Relaxed structures from a DFT study of SiCl2N(CH3)2 adsorbed on Si-terminated tetragonal MoSi2(112)

They can include metastable forms and reference structures, such as a clean host or a free molecule. Learned potentials proposed many of the starting structures, and made any amorphous part.

A slab (C2Cl2H6Mo24NSi61), relaxed in rev-vdW-DF2 with the first 48 atoms held:
96
Lattice="12.8556 0 0 -3.222 9.6417 0 0 0 25" pbc="T T F"
Si 3.178 3.18 6
Si 9.606 3.18 6
Si -0.039 6.394 6
Si 6.389 6.394 6
Si 3.172 9.608 6
Si 9.6 9.608 6
Si 5.609 2.397 6.673
Si 12.036 2.397 6.673
Si 2.392 5.611 6.673
Si 8.82 5.611 6.673
Si -0.825 8.825 6.673
Si 5.603 8.825 6.673
Mo 1.581 1.583 7.321
Mo 8.009 1.583 7.321
Mo 4.793 4.797 7.321
Mo 11.22 4.797 7.321
Mo 1.576 8.011 7.321
Mo 8.004 8.011 7.321
Si 3.982 0.769 7.968
Si 10.41 0.769 7.968
Si 0.765 3.983 7.968
Si 7.193 3.983 7.968
Si 3.977 7.197 7.968
Si 10.404 7.197 7.968
Si 3.196 3.199 8.641
Si 9.624 3.199 8.641
Si -0.02 6.413 8.641
Si 6.407 6.413 8.641
Si 3.191 9.627 8.641
Si 9.619 9.627 8.641
Mo 5.597 2.385 9.289
Mo 12.024 2.385 9.289
Mo 2.38 5.599 9.289
Mo 8.808 5.599 9.289
Mo -0.836 8.813 9.289
Mo 5.591 8.813 9.289
Si 1.57 1.571 9.937
Si 7.997 1.571 9.937
Si 4.781 4.785 9.937
Si 11.209 4.785 9.937
Si 1.564 7.999 9.937
Si 7.992 7.999 9.937
Si 4 0.787 10.609
Si 10.428 0.787 10.609
Si 0.784 4.001 10.609
Si 7.212 4.001 10.609
Si 3.995 7.215 10.609
Si 10.423 7.215 10.609
Mo 3.191 3.183 11.258
Mo 9.623 3.171 11.268
Mo -0.03 6.403 11.262
Mo 6.4 6.411 11.264
Mo 3.182 9.617 11.261
Mo 9.597 9.625 11.289
Si 12.029 2.419 11.848
Si 2.398 5.617 11.848
Si 5.585 8.835 11.824
Si 5.608 2.401 11.855
Si 8.83 5.606 11.862
Si -0.824 8.819 11.861
Si 1.626 1.586 12.663
Si 4.791 4.777 12.739
Si 11.236 4.777 12.746
Si 1.579 7.992 12.729
Si 8.02 7.991 12.724
Si 8.005 1.575 12.754
Mo 4.019 0.808 13.176
Mo 0.824 4.019 13.159
Mo 7.231 4.023 13.165
Mo -2.403 7.226 13.176
Mo 4 7.226 13.159
Mo 10.46 0.826 13.295
Si 9.631 3.193 13.831
Si -3.191 9.549 13.848
Si 3.218 3.158 13.863
Si 0 6.338 13.864
Si 6.447 6.346 13.856
Si 3.206 9.603 13.859
Si 2.574 5.534 14.333
Si -0.555 8.684 14.348
Si 5.762 8.652 14.251
Si -0.39 2.232 14.371
Si 5.775 2.348 14.353
Si 9 5.545 14.374
Si 10.544 0.882 15.793
N 11.991 2.076 16.25
H 10.78 3.838 16.264
H 0.609 0.576 16.635
C 11.606 3.393 16.832
H -0.381 4.068 16.779
Cl 8.947 1.632 16.943
Cl 7.842 8.804 16.916
C 0.276 1.536 17.043
H 1.108 2.257 16.994
H 11.294 3.256 17.877
H -0.035 1.397 18.088

A slab (C2Cl2H6Mo24NSi61), relaxed in rev-vdW-DF2 with the first 48 atoms held:
96
Lattice="12.8556 0 0 -3.222 9.6417 0 0 0 25" pbc="T T F"
Si 3.178 3.18 6
Si 9.606 3.18 6
Si -0.039 6.394 6
Si 6.389 6.394 6
Si 3.172 9.608 6
Si 9.6 9.608 6
Si 5.609 2.397 6.673
Si 12.036 2.397 6.673
Si 2.392 5.611 6.673
Si 8.82 5.611 6.673
Si -0.825 8.825 6.673
Si 5.603 8.825 6.673
Mo 1.581 1.583 7.321
Mo 8.009 1.583 7.321
Mo 4.793 4.797 7.321
Mo 11.22 4.797 7.321
Mo 1.576 8.011 7.321
Mo 8.004 8.011 7.321
Si 3.982 0.769 7.968
Si 10.41 0.769 7.968
Si 0.765 3.983 7.968
Si 7.193 3.983 7.968
Si 3.977 7.197 7.968
Si 10.404 7.197 7.968
Si 3.196 3.199 8.641
Si 9.624 3.199 8.641
Si -0.02 6.413 8.641
Si 6.407 6.413 8.641
Si 3.191 9.627 8.641
Si 9.619 9.627 8.641
Mo 5.597 2.385 9.289
Mo 12.024 2.385 9.289
Mo 2.38 5.599 9.289
Mo 8.808 5.599 9.289
Mo -0.836 8.813 9.289
Mo 5.591 8.813 9.289
Si 1.57 1.571 9.937
Si 7.997 1.571 9.937
Si 4.781 4.785 9.937
Si 11.209 4.785 9.937
Si 1.564 7.999 9.937
Si 7.992 7.999 9.937
Si 4 0.787 10.609
Si 10.428 0.787 10.609
Si 0.784 4.001 10.609
Si 7.212 4.001 10.609
Si 3.995 7.215 10.609
Si 10.423 7.215 10.609
Mo 3.173 3.192 11.298
Mo 9.619 3.187 11.268
Mo -0.021 6.383 11.262
Mo 6.395 6.398 11.261
Mo 3.183 9.614 11.267
Mo 9.612 9.627 11.264
Si 12.023 2.414 11.833
Si 2.374 5.639 11.845
Si 5.603 8.834 11.847
Si 5.608 2.39 11.865
Si 8.822 5.611 11.853
Si -0.813 8.816 11.863
Si 1.593 1.551 12.702
Si 8.021 1.564 12.728
Si 4.853 4.782 12.655
Si 1.603 7.999 12.737
Si 8.003 7.979 12.715
Si 11.215 4.773 12.754
Mo 4.025 0.8 13.178
Mo 10.447 0.8 13.168
Mo 7.237 4.025 13.175
Mo -2.406 7.228 13.155
Mo 4.044 7.251 13.169
Mo 0.797 4.035 13.302
Si 0.002 6.41 13.812
Si 9.638 9.513 13.829
Si 3.211 3.073 13.896
Si 9.652 3.145 13.866
Si 6.444 6.361 13.865
Si 3.219 9.563 13.871
Si -0.545 2.125 14.333
Si 2.893 5.394 14.27
Si 9.036 5.521 14.347
Si 5.858 8.718 14.324
Si 5.9 2.256 14.35
Si -0.59 8.71 14.376
Si 0.41 4.123 15.766
H 1.666 1.531 16.153
N -0.289 2.394 16.24
H 0.373 0.442 16.744
H 10.555 2.928 16.695
Cl -1.005 5.353 16.732
C 0.757 1.474 16.768
H 10.994 1.229 17.037
C 11.345 2.272 17.077
Cl 2.034 4.382 17.123
H 1.004 1.756 17.802
H 11.579 2.549 18.115

A slab (C2Cl2H6Mo24NSi61), relaxed in rev-vdW-DF2 with the first 48 atoms held:
96
Lattice="12.8556 0 0 -3.222 9.6417 0 0 0 25" pbc="T T F"
Si 3.178 3.18 6
Si 9.606 3.18 6
Si -0.039 6.394 6
Si 6.389 6.394 6
Si 3.172 9.608 6
Si 9.6 9.608 6
Si 5.609 2.397 6.673
Si 12.036 2.397 6.673
Si 2.392 5.611 6.673
Si 8.82 5.611 6.673
Si -0.825 8.825 6.673
Si 5.603 8.825 6.673
Mo 1.581 1.583 7.321
Mo 8.009 1.583 7.321
Mo 4.793 4.797 7.321
Mo 11.22 4.797 7.321
Mo 1.576 8.011 7.321
Mo 8.004 8.011 7.321
Si 3.982 0.769 7.968
Si 10.41 0.769 7.968
Si 0.765 3.983 7.968
Si 7.193 3.983 7.968
Si 3.977 7.197 7.968
Si 10.404 7.197 7.968
Si 3.196 3.199 8.641
Si 9.624 3.199 8.641
Si -0.02 6.413 8.641
Si 6.407 6.413 8.641
Si 3.191 9.627 8.641
Si 9.619 9.627 8.641
Mo 5.597 2.385 9.289
Mo 12.024 2.385 9.289
Mo 2.38 5.599 9.289
Mo 8.808 5.599 9.289
Mo -0.836 8.813 9.289
Mo 5.591 8.813 9.289
Si 1.57 1.571 9.937
Si 7.997 1.571 9.937
Si 4.781 4.785 9.937
Si 11.209 4.785 9.937
Si 1.564 7.999 9.937
Si 7.992 7.999 9.937
Si 4 0.787 10.609
Si 10.428 0.787 10.609
Si 0.784 4.001 10.609
Si 7.212 4.001 10.609
Si 3.995 7.215 10.609
Si 10.423 7.215 10.609
Mo 3.195 3.169 11.262
Mo 9.612 3.184 11.261
Mo -0.026 6.413 11.265
Mo 6.399 6.4 11.267
Mo 3.168 9.62 11.298
Mo 9.614 9.615 11.268
Si 5.591 2.425 11.845
Si 8.82 5.62 11.847
Si -0.837 8.841 11.833
Si 12.039 2.398 11.854
Si 2.404 5.602 11.863
Si 5.603 8.818 11.865
Si 8.07 1.568 12.655
Si 4.82 4.785 12.737
Si 11.22 4.765 12.714
Si 1.588 7.978 12.703
Si 8.016 7.992 12.728
Si 1.577 1.559 12.752
Mo 10.454 0.811 13.175
Mo 0.81 4.014 13.155
Mo 7.261 4.038 13.169
Mo -2.414 7.228 13.169
Mo 4.02 7.228 13.178
Mo 4.014 0.821 13.302
Si 3.22 3.196 13.813
Si -0.001 6.299 13.829
Si 9.661 3.147 13.865
Si 6.436 6.348 13.871
Si 3.207 9.5 13.896
Si 9.647 9.572 13.866
Si 6.112 2.179 14.27
Si -0.601 2.306 14.347
Si 9.076 5.503 14.324
Si -0.548 8.554 14.333
Si 2.629 5.494 14.376
Si 5.896 8.682 14.35
Si 3.631 0.907 15.766
H 1.666 7.961 16.149
N -0.29 8.821 16.24
Cl 2.217 2.137 16.736
H 0.376 6.868 16.738
H -2.301 9.352 16.696
C 0.757 7.9 16.766
H -1.861 7.654 17.037
Cl 5.256 1.167 17.123
C -1.511 8.697 17.078
H 1.004 8.18 17.8
H -1.277 8.974 18.116

A slab (C2Cl2H6Mo24NSi61), relaxed in rev-vdW-DF2 with the first 48 atoms held:
96
Lattice="12.8556 0 0 -3.222 9.6417 0 0 0 25" pbc="T T F"
Si 3.178 3.18 6
Si 9.606 3.18 6
Si -0.039 6.394 6
Si 6.389 6.394 6
Si 3.172 9.608 6
Si 9.6 9.608 6
Si 5.609 2.397 6.673
Si 12.036 2.397 6.673
Si 2.392 5.611 6.673
Si 8.82 5.611 6.673
Si -0.825 8.825 6.673
Si 5.603 8.825 6.673
Mo 1.581 1.583 7.321
Mo 8.009 1.583 7.321
Mo 4.793 4.797 7.321
Mo 11.22 4.797 7.321
Mo 1.576 8.011 7.321
Mo 8.004 8.011 7.321
Si 3.982 0.769 7.968
Si 10.41 0.769 7.968
Si 0.765 3.983 7.968
Si 7.193 3.983 7.968
Si 3.977 7.197 7.968
Si 10.404 7.197 7.968
Si 3.196 3.199 8.641
Si 9.624 3.199 8.641
Si -0.02 6.413 8.641
Si 6.407 6.413 8.641
Si 3.191 9.627 8.641
Si 9.619 9.627 8.641
Mo 5.597 2.385 9.289
Mo 12.024 2.385 9.289
Mo 2.38 5.599 9.289
Mo 8.808 5.599 9.289
Mo -0.836 8.813 9.289
Mo 5.591 8.813 9.289
Si 1.57 1.571 9.937
Si 7.997 1.571 9.937
Si 4.781 4.785 9.937
Si 11.209 4.785 9.937
Si 1.564 7.999 9.937
Si 7.992 7.999 9.937
Si 4 0.787 10.609
Si 10.428 0.787 10.609
Si 0.784 4.001 10.609
Si 7.212 4.001 10.609
Si 3.995 7.215 10.609
Si 10.423 7.215 10.609
Mo 3.176 3.195 11.277
Mo 9.621 3.193 11.267
Mo -0.029 6.384 11.266
Mo 6.392 6.404 11.263
Mo 3.186 9.617 11.262
Mo 9.61 9.623 11.262
Si -0.796 2.387 11.832
Si 5.606 8.83 11.845
Si 5.602 2.395 11.86
Si 2.36 5.647 11.854
Si 8.825 5.613 11.856
Si -0.811 8.818 11.863
Si 4.83 4.797 12.648
Si 8.006 1.567 12.703
Si 11.215 4.814 12.734
Si 8.004 8.011 12.725
Si 1.567 1.565 12.768
Si 1.569 7.987 12.795
Mo 4.032 0.799 13.165
Mo 10.441 0.8 13.165
Mo 7.222 4.034 13.178
Mo 10.437 7.231 13.163
Mo 4.042 7.261 13.168
Mo 0.815 4.021 13.303
Si 3.259 3.101 13.846
Si 9.545 3.213 13.829
Si 12.826 0.003 13.859
Si -0.016 6.43 13.869
Si 6.394 6.416 13.855
Si 3.203 9.592 13.857
Si 11.825 2.6 14.337
Si 2.844 5.439 14.291
Si 5.71 8.857 14.338
Si 5.839 2.29 14.359
Si 8.772 5.796 14.355
Si -0.813 8.905 14.369
Si 0.835 3.76 15.803
N -0.798 2.844 16.249
H 10.957 4.678 16.246
H 0.013 0.915 16.649
Cl 2.245 2.529 16.79
H 10.033 3.229 16.758
C 11.008 3.739 16.814
H 11.121 1.101 16.991
C 12.105 1.592 17.049
Cl 0.816 5.401 17.142
H 11.251 3.967 17.862
H -0.51 1.833 18.095

A slab (C2Cl2H6Mo24NSi61), relaxed in rev-vdW-DF2 with the first 48 atoms held:
96
Lattice="12.8556 0 0 -3.222 9.6417 0 0 0 25" pbc="T T F"
Si 3.178 3.18 6
Si 9.606 3.18 6
Si -0.039 6.394 6
Si 6.389 6.394 6
Si 3.172 9.608 6
Si 9.6 9.608 6
Si 5.609 2.397 6.673
Si 12.036 2.397 6.673
Si 2.392 5.611 6.673
Si 8.82 5.611 6.673
Si -0.825 8.825 6.673
Si 5.603 8.825 6.673
Mo 1.581 1.583 7.321
Mo 8.009 1.583 7.321
Mo 4.793 4.797 7.321
Mo 11.22 4.797 7.321
Mo 1.576 8.011 7.321
Mo 8.004 8.011 7.321
Si 3.982 0.769 7.968
Si 10.41 0.769 7.968
Si 0.765 3.983 7.968
Si 7.193 3.983 7.968
Si 3.977 7.197 7.968
Si 10.404 7.197 7.968
Si 3.196 3.199 8.641
Si 9.624 3.199 8.641
Si -0.02 6.413 8.641
Si 6.407 6.413 8.641
Si 3.191 9.627 8.641
Si 9.619 9.627 8.641
Mo 5.597 2.385 9.289
Mo 12.024 2.385 9.289
Mo 2.38 5.599 9.289
Mo 8.808 5.599 9.289
Mo -0.836 8.813 9.289
Mo 5.591 8.813 9.289
Si 1.57 1.571 9.937
Si 7.997 1.571 9.937
Si 4.781 4.785 9.937
Si 11.209 4.785 9.937
Si 1.564 7.999 9.937
Si 7.992 7.999 9.937
Si 4 0.787 10.609
Si 10.428 0.787 10.609
Si 0.784 4.001 10.609
Si 7.212 4.001 10.609
Si 3.995 7.215 10.609
Si 10.423 7.215 10.609
Mo 3.173 3.193 11.298
Mo 9.619 3.187 11.268
Mo -0.021 6.383 11.262
Mo 6.395 6.398 11.261
Mo 3.183 9.614 11.267
Mo 9.613 9.627 11.265
Si 12.024 2.414 11.833
Si 2.375 5.639 11.845
Si 5.603 8.834 11.847
Si 5.608 2.39 11.865
Si 8.822 5.612 11.854
Si -0.813 8.816 11.863
Si 1.593 1.551 12.703
Si 8.022 1.564 12.728
Si 4.853 4.782 12.654
Si 1.603 7.999 12.737
Si 8.003 7.979 12.714
Si 11.215 4.773 12.752
Mo 4.025 0.8 13.178
Mo 10.447 0.8 13.168
Mo 7.237 4.025 13.175
Mo -2.407 7.228 13.155
Mo 4.045 7.252 13.169
Mo 0.797 4.035 13.302
Si 0.003 6.41 13.813
Si 9.638 9.513 13.829
Si 3.211 3.072 13.896
Si 9.653 3.145 13.866
Si 6.444 6.361 13.865
Si 3.219 9.562 13.871
Si -0.543 2.126 14.332
Si 2.896 5.392 14.27
Si 9.038 5.52 14.347
Si 5.86 8.717 14.324
Si 5.901 2.254 14.35
Si -0.589 8.709 14.376
Si 0.412 4.124 15.765
H 1.672 1.538 16.147
N -0.285 2.395 16.24
H 0.385 0.443 16.737
H 10.56 2.924 16.697
Cl -1.004 5.352 16.734
C 0.765 1.476 16.764
H 11.001 1.225 17.035
C 11.35 2.268 17.077
Cl 2.036 4.387 17.122
H 1.012 1.756 17.798
H 11.585 2.544 18.116
